Relaxed structures: Fm-3m Ir(111) on I4/mcm CuAl2(110)

3 cells of Ir(111) on 1 of CuAl2(110), with [11-2] along [001]; the film is strained by +4.2% and +2.1% in the plane and −1.4% along its normal. The learned potential PET-MAD placed the film on the substrate, for up to three pairs of terminations. DFT then relaxed up to 6 Å on each side of the interface, with the rest of the substrate held and the rest of the film rigid, and the same atoms of each slab alone.

The interface (12 Al, 6 Cu and 18 Ir atoms), relaxed in r2SCAN+rVV10:
36
Lattice="4.7912 0 0 2.3956 4.2355 0 0 0 38.4" pbc="T T F"
Al 4.788 2.121 7.432
Cu 1.197 0.002 7.87
Cu 3.594 0 7.867
Al 2.395 2.119 8.58
Al 4.79 0.754 9.973
Al 4.79 3.489 9.972
Al 2.396 2.118 11.306
Cu 1.198 0 12.058
Cu 3.593 0 12.058
Al 4.791 2.118 12.828
Al 2.419 0.77 14.142
Al 2.435 3.447 14.131
Al 4.81 2.096 15.57
Cu 3.637 4.222 16.211
Cu 6.032 4.209 16.205
Al 2.466 2.117 17.865
Al 4.869 0.704 18.219
Al 4.871 3.528 18.226
Ir 3.277 0.746 20.116
Ir 5.729 2.117 20.061
Ir 3.276 3.501 20.117
Ir 4.908 0.72 22.314
Ir 2.499 2.126 22.326
Ir 4.91 3.541 22.313
Ir 1.718 0.711 24.481
Ir 4.123 2.132 24.476
Ir 6.509 3.546 24.482
Ir 3.324 0.715 26.661
Ir 5.719 2.127 26.661
Ir 3.324 3.539 26.661
Ir 4.931 0.715 28.836
Ir 2.535 2.127 28.836
Ir 4.93 3.538 28.836
Ir 1.745 0.713 30.951
Ir 4.14 2.124 30.951
Ir 6.536 3.536 30.951

The slab of I4/mcm CuAl2(110) alone (12 Al and 6 Cu atoms), relaxed in r2SCAN+rVV10:
18
Lattice="4.7912 0 0 2.3956 4.2355 0 0 0 24" pbc="T T F"
Al 4.788 2.121 6.522
Cu 1.197 0.002 6.961
Cu 3.594 0 6.957
Al 2.395 2.119 7.67
Al 4.79 0.754 9.063
Al 4.79 3.489 9.062
Al 2.396 2.118 10.396
Cu 1.198 0 11.148
Cu 3.593 0 11.148
Al 4.791 2.118 11.918
Al 2.392 0.777 13.236
Al 2.398 3.463 13.237
Al 4.79 2.121 14.651
Cu 1.196 0.004 15.343
Cu 3.592 0.003 15.334
Al 2.394 2.122 16.226
Al 4.773 0.748 17.487
Al 4.806 3.499 17.487

The strained slab of Fm-3m Ir(111) alone (18 Ir atoms), relaxed in r2SCAN+rVV10:
18
Lattice="4.7912 0 0 2.3956 4.2355 0 0 0 24" pbc="T T F"
Ir 3.317 0.743 6.637
Ir 5.712 2.153 6.637
Ir 3.316 3.568 6.637
Ir 4.928 0.737 8.754
Ir 2.533 2.149 8.753
Ir 4.928 3.56 8.753
Ir 1.749 0.729 10.918
Ir 4.145 2.141 10.918
Ir 6.54 3.553 10.918
Ir 3.345 0.73 13.106
Ir 5.741 2.142 13.106
Ir 3.345 3.554 13.106
Ir 4.952 0.73 15.281
Ir 2.557 2.142 15.281
Ir 4.952 3.553 15.281
Ir 1.766 0.728 17.396
Ir 4.162 2.14 17.396
Ir 6.557 3.551 17.396

The interface (12 Al, 6 Cu and 18 Ir atoms), relaxed in r2SCAN+rVV10:
36
Lattice="4.7912 0 0 2.3956 4.2355 0 0 0 38.4" pbc="T T F"
Al 4.783 0.748 7.411
Al 4.786 3.497 7.409
Al 2.391 2.121 8.66
Cu 1.195 0.005 9.546
Cu 3.589 0.005 9.548
Al 4.786 2.123 10.249
Al 2.392 0.781 11.644
Al 2.393 3.469 11.642
Al 4.791 2.118 12.969
Cu 3.593 0.006 13.742
Cu 3.593 4.234 13.732
Al 2.393 2.121 14.398
Al 4.799 0.747 15.834
Al 4.793 3.502 15.835
Al 2.401 2.126 17.035
Cu 1.213 0.016 17.969
Cu 3.608 0 17.962
Al 4.785 2.125 18.313
Ir 2.406 2.127 19.604
Ir 4.831 0.633 20.238
Ir 4.831 3.619 20.237
Ir 1.598 0.755 22.35
Ir 3.975 2.12 22.318
Ir 6.405 3.466 22.339
Ir 3.223 0.672 24.494
Ir 5.58 2.121 24.505
Ir 3.217 3.552 24.498
Ir 4.815 0.702 26.682
Ir 2.419 2.114 26.682
Ir 4.815 3.526 26.682
Ir 1.631 0.702 28.858
Ir 4.026 2.114 28.858
Ir 6.422 3.526 28.858
Ir 3.236 0.7 30.972
Ir 5.632 2.112 30.972
Ir 3.236 3.524 30.972

The slab of I4/mcm CuAl2(110) alone (12 Al and 6 Cu atoms), relaxed in r2SCAN+rVV10:
18
Lattice="4.7912 0 0 2.3956 4.2355 0 0 0 24" pbc="T T F"
Al 4.783 0.748 6.527
Al 4.786 3.497 6.525
Al 2.391 2.121 7.776
Cu 1.195 0.005 8.661
Cu 3.589 0.005 8.664
Al 4.786 2.123 9.364
Al 2.392 0.781 10.759
Al 2.393 3.469 10.757
Al 4.791 2.118 12.084
Cu 1.198 0.001 12.847
Cu 3.593 0.001 12.847
Al 2.396 2.119 13.605
Al 4.784 0.752 14.95
Al 4.8 3.484 14.95
Al 2.397 2.117 16.336
Cu 3.594 0 17.057
Cu 3.594 4.235 17.057
Al 4.792 2.117 17.543
